Relaxed point defects in W8Se11S14 (P-3)

Each is one defect in a periodic cell, named by the atoms that it adds and removes. Nearby atoms may have rearranged, and its site needn't be the most stable one. Unless it was free, the lattice is the bulk crystal's, which may come from another functional.

One W vacancy (S42Se33W23), relaxed in r2SCAN+rVV10:
98
Lattice="-9.5786 -5.5302 0 9.5786 -5.5302 0 0 0 19.334" pbc="T T T"
Se -3.192 -5.53 0.018
Se 3.191 -5.532 0.016
Se 9.577 -5.53 0.017
Se -3.186 -9.216 0.609
Se 3.187 -9.212 0.608
Se -0.004 -3.695 0.608
Se -4.053 -7.307 1.749
Se -7.611 -5.387 1.748
Se 2.083 -3.899 1.747
Se -1.11 -9.451 1.774
Se 2.352 -7.297 1.772
Se -1.245 -5.374 1.773
Se 5.157 -5.379 1.75
Se -4.309 -3.904 1.751
Se -0.851 -1.779 1.751
Se -3.126 -9.185 4.857
Se 3.13 -9.174 4.857
Se -0.006 -3.762 4.857
S 0.038 -9.297 5.008
S -4.851 -6.414 5.004
S -1.686 -6.445 5.007
S 1.646 -6.378 5.007
S 4.811 -6.425 4.997
S -3.228 -3.681 4.997
S 3.255 -3.653 5.004
S -1.584 -0.955 4.997
S 1.594 -0.993 5.004
W -3.224 -7.283 6.534
W -8.046 -4.681 6.534
W 1.69 -4.627 6.534
W -3.193 -1.844 6.545
W 3.214 -7.284 6.583
W 8.048 -4.673 6.583
W -4.821 -4.587 6.555
W -1.686 -4.634 6.583
W 4.823 -4.592 6.555
W -0.003 -1.881 6.554
W 3.192 -1.844 6.578
S -0.033 -9.295 8.112
S -3.134 -9.174 8.062
S 3.125 -9.188 8.063
S -4.818 -6.415 8.128
S -1.646 -6.385 8.111
S 1.679 -6.442 8.111
S 4.844 -6.42 8.118
S 0.008 -3.76 8.063
S -3.248 -3.655 8.119
S 3.239 -3.681 8.128
S -1.597 -0.986 8.118
S 1.578 -0.965 8.128
S -1.597 -10.137 11.201
S -3.196 -7.374 11.202
S -0.001 -7.374 11.232
S 3.189 -7.375 11.202
S -7.982 -4.611 11.202
S -4.791 -4.605 11.204
S -1.595 -4.611 11.202
S 1.597 -4.607 11.202
S 4.792 -4.61 11.204
S -3.194 -1.844 11.235
S -0.004 -1.847 11.204
S 3.192 -1.844 11.234
W 0.002 -9.23 12.763
W 3.191 -9.217 12.759
W -4.78 -6.443 12.764
W -1.61 -6.449 12.763
W 1.605 -6.444 12.763
W 4.776 -6.449 12.765
W 7.991 -6.443 12.765
W -3.19 -3.7 12.765
W -0.001 -3.689 12.76
W 3.195 -3.701 12.765
W 6.386 -3.687 12.759
W 1.583 -0.918 12.765
S -1.595 -10.132 14.314
S -3.2 -7.375 14.314
S 3.185 -7.376 14.314
S -7.979 -4.613 14.314
S -4.789 -4.602 14.313
S -1.592 -4.614 14.314
S 1.597 -4.604 14.314
S 4.794 -4.613 14.313
S -0.007 -1.847 14.313
Se -0.001 -7.374 14.488
Se -3.194 -1.844 14.489
Se 3.192 -1.844 14.489
Se 0.845 -9.29 17.608
Se 4.3 -7.152 17.602
Se -2.083 -7.147 17.607
Se -5.145 -5.683 17.594
Se 1.236 -5.683 17.608
Se 7.621 -5.68 17.602
Se -2.344 -3.761 17.603
Se 4.036 -3.765 17.594
Se 1.106 -1.615 17.594
Se -3.194 -1.843 18.742
Se 3.192 -1.844 18.732
Se -0.001 -7.374 18.754
